Relaxed surfaces of Zr2C (Fd-3m)

Miller indices refer to the conventional cell with roughly a = 9.4 Å. A slab's termination, or an adsorbate's site, needn't be the most stable one. Unless it was free, the lattice is the bulk crystal's, which may come from another functional.

A (311) slab (16 C and 32 Zr atoms), relaxed in r2SCAN with the first 19 atoms held:
48
Lattice="6.6668 0 0 -3.3334 11.0556 0 0 0 26.3324" pbc="T T F"
Zr -0.09 10.078 11.649
Zr 3.424 10.078 11.649
Zr 5 4.632 11.687
Zr 1.667 4.577 11.803
C 1.667 0.503 12.417
C 0 6.03 12.417
C 3.333 6.03 12.417
Zr -1.667 7.483 13.031
Zr 1.667 7.429 13.147
Zr 0.09 1.983 13.185
Zr 3.243 1.983 13.185
C 1.667 3.518 13.838
Zr 0.09 5.052 14.491
Zr 3.243 5.052 14.491
Zr -1.667 10.662 14.53
Zr 1.667 10.607 14.645
C 0 1.005 15.26
C 3.333 1.005 15.26
C 1.667 6.533 15.26
Zr -0.119 1.077 7.646
Zr 3.453 1.077 7.646
C 5 2.604 8.185
Zr 1.667 9.779 8.824
Zr -0.131 4.024 8.965
Zr 3.464 4.024 8.965
Zr -1.667 9.668 8.958
C -1.667 5.55 9.525
C 0 0.027 9.612
C 3.333 0.027 9.612
Zr 1.667 1.434 10.325
Zr 5 1.507 10.291
Zr -0.085 6.981 10.336
Zr 3.418 6.981 10.336
C -1.667 8.529 10.949
Zr 1.667 2.484 15.853
Zr 5 2.429 16.034
Zr 0.063 8.022 15.987
Zr 3.27 8.022 15.987
C 1.667 9.558 16.679
Zr 3.426 0.034 17.347
Zr 6.574 0.034 17.347
Zr 1.667 5.65 17.31
Zr -1.667 5.664 17.35
C 5 1.339 17.85
C -0.009 6.987 18.111
C 3.342 6.987 18.111
Zr -1.667 8.402 18.597
Zr 1.667 8.422 18.621

A (310) slab (28 C and 56 Zr atoms), relaxed in r2SCAN:
84
Lattice="9.4282 0 0 0 14.9073 0 0 0 26.7644" pbc="T T F"
Zr 4.703 5.481 7.661
C 4.744 7.581 8.232
Zr 2.478 7.467 8.381
Zr 6.98 7.608 8.363
C 7.063 9.728 8.918
Zr 4.724 2.375 9.017
C 6.793 2.388 9.028
Zr 4.809 9.639 9.068
Zr 9.363 9.729 9.093
Zr 2.45 4.665 9.582
C 0.027 11.932 9.638
Zr 7.018 4.408 9.67
C 4.727 4.519 9.68
Zr 7.159 11.821 9.762
Zr 2.281 11.927 9.814
C 2.341 14.108 10.317
Zr 0.121 14.014 10.386
C 2.379 6.726 10.465
Zr 4.71 6.725 10.453
Zr 0.072 6.796 10.53
Zr 4.618 14.113 10.493
C 4.693 1.466 11.044
Zr 7.005 1.562 10.989
Zr 2.387 1.353 11.128
Zr 2.3 8.884 11.242
C 0.003 8.963 11.226
Zr 7.131 9.018 11.172
Zr 4.755 3.701 11.83
C 7.091 3.706 11.838
C 7.088 11.179 11.926
Zr 9.384 11.156 11.861
Zr 9.378 3.78 11.951
Zr 4.791 11.214 11.981
Zr 2.299 6.054 12.637
Zr 7.006 13.338 12.64
C 4.713 13.421 12.626
Zr 2.403 13.467 12.591
Zr 7.132 5.88 12.708
C 0.005 5.963 12.672
Zr 4.647 0.712 13.234
C 2.364 0.742 13.32
Zr 0.075 0.782 13.395
Zr 0.075 8.162 13.37
C 2.364 8.202 13.444
Zr 4.647 8.233 13.53
Zr 2.299 2.891 14.127
C 0.005 2.982 14.092
Zr 7.132 3.064 14.056
C 4.713 10.431 14.138
Zr 7.006 10.514 14.124
Zr 2.403 10.384 14.173
Zr 9.378 5.164 14.813
Zr 4.791 12.638 14.783
C 7.088 12.673 14.838
Zr 4.755 5.243 14.934
C 7.091 5.238 14.927
Zr 9.384 12.696 14.904
Zr 2.3 0.061 15.522
C 0.003 14.889 15.538
Zr 2.387 7.591 15.636
Zr 7.131 14.834 15.592
C 4.693 7.478 15.72
Zr 7.005 7.382 15.775
Zr 0.072 2.148 16.235
C 2.379 2.218 16.3
Zr 4.71 2.219 16.312
Zr 4.618 9.739 16.272
C 2.341 9.743 16.447
Zr 0.121 9.838 16.378
Zr 2.281 11.925 16.95
Zr 7.159 12.03 17.003
C 4.727 4.426 17.084
Zr 7.018 4.536 17.094
C 0.027 11.919 17.126
Zr 2.45 4.28 17.183
Zr 4.724 6.569 17.747
C 6.793 6.557 17.736
Zr 9.363 14.123 17.671
Zr 4.809 14.212 17.697
C 7.063 14.124 17.847
Zr 6.98 1.336 18.401
Zr 2.478 1.477 18.383
C 4.744 1.363 18.533
Zr 4.703 3.463 19.103

A (210) slab (20 C and 40 Zr atoms), relaxed in r2SCAN with the first 24 atoms held:
60
Lattice="9.4282 0 0 -4.7141 10.5411 0 0 0 26.5095" pbc="T T F"
Zr 4.778 3.134 11.545
C 7.071 3.162 11.631
C 0 8.433 11.631
Zr -2.293 8.519 11.602
Zr -0.064 3.191 11.716
Zr 2.293 8.347 11.659
Zr -0.064 10.513 12.599
C 2.357 0 12.685
Zr -2.293 5.185 12.713
C 0 5.271 12.685
Zr 2.293 5.356 12.656
Zr 0.064 0.029 12.771
C 0 2.108 13.739
Zr 7.135 2.194 13.71
Zr 0.064 7.35 13.653
C 2.357 7.379 13.739
Zr 2.293 2.023 13.768
Zr 4.65 7.407 13.825
Zr -0.064 4.188 14.707
C 7.071 4.216 14.793
Zr 2.421 9.401 14.822
C 4.714 9.487 14.793
Zr -2.421 9.573 14.765
Zr 4.778 4.245 14.879
Zr 4.722 5.425 7.676
C 4.744 7.466 8.505
Zr 2.481 7.309 8.623
Zr 4.755 2.215 8.666
Zr -2.453 7.43 8.653
Zr 2.466 4.346 9.471
C -2.372 9.491 9.473
Zr 7.007 4.114 9.559
C 4.73 4.244 9.565
Zr 4.822 9.397 9.557
Zr -0.073 9.457 9.639
C 4.702 1.032 10.54
Zr 2.414 0.951 10.584
Zr 6.991 1.141 10.555
C 2.368 6.314 10.591
Zr 4.691 6.316 10.587
Zr 0.069 6.363 10.658
Zr 0.071 1.014 15.761
Zr 4.735 1.061 15.84
Zr 2.388 6.437 15.817
C 2.38 1.063 15.871
Zr -2.418 6.255 15.92
C 4.698 6.331 15.895
Zr 4.636 8.456 16.762
C 4.733 3.157 16.922
Zr 7.054 3.29 16.891
Zr 0.105 8.531 16.86
Zr 2.423 3.017 16.999
C 2.329 8.409 16.952
Zr 4.753 5.21 17.803
C 6.824 5.21 17.786
Zr 2.312 10.426 17.786
Zr 2.494 0.051 17.88
C 0.07 10.472 17.93
C 2.673 1.934 18.822
Zr 4.733 1.949 18.818

A (210) slab (20 C and 40 Zr atoms), relaxed in r2SCAN:
60
Lattice="9.4282 0 0 -4.7141 10.5411 0 0 0 26.4239" pbc="T T F"
Zr 4.713 5.444 7.67
C 4.754 7.454 8.501
Zr 4.724 2.199 8.618
C 6.795 2.197 8.624
Zr 2.475 7.316 8.645
Zr -2.427 7.451 8.656
Zr 7.021 4.119 9.52
C 4.733 4.236 9.549
Zr 2.452 4.389 9.464
C -2.375 9.492 9.48
Zr 4.827 9.387 9.557
Zr -0.085 9.441 9.668
C 4.698 1.048 10.519
Zr 7.006 1.141 10.474
Zr 2.393 0.94 10.594
C 2.384 6.322 10.611
Zr 4.716 6.323 10.594
Zr 0.073 6.381 10.686
C 7.095 3.145 11.581
Zr 4.759 3.151 11.579
Zr -2.314 8.499 11.632
Zr -0.052 3.195 11.703
C 0.005 8.449 11.674
Zr 2.311 8.353 11.667
Zr -0.062 10.537 12.586
Zr 0.078 0.029 12.749
C 2.368 0.014 12.67
Zr -2.294 5.179 12.727
C 0.003 5.262 12.7
Zr 2.296 5.351 12.663
C 0.003 2.116 13.724
Zr 7.134 2.2 13.697
Zr 0.078 7.35 13.675
Zr 2.296 2.028 13.761
C 2.368 7.365 13.754
Zr 4.652 7.382 13.838
Zr -0.052 4.183 14.721
C 4.719 9.471 14.75
Zr 4.759 4.228 14.845
C 7.095 4.234 14.842
Zr 2.4 9.421 14.792
Zr -2.404 9.567 14.757
Zr 0.073 0.998 15.737
C 2.384 1.056 15.813
Zr 4.716 1.056 15.83
Zr 2.393 6.438 15.83
Zr -2.423 6.237 15.95
C 4.698 6.33 15.904
Zr 4.63 8.479 16.756
C 4.733 3.143 16.874
Zr 7.021 3.259 16.904
C 2.339 8.428 16.944
Zr 0.113 8.533 16.867
Zr 2.452 2.99 16.96
Zr 2.475 0.063 17.779
Zr 4.724 5.18 17.806
C 6.795 5.181 17.8
Zr 2.287 10.469 17.768
C 0.04 10.466 17.923
Zr 4.713 1.935 18.754
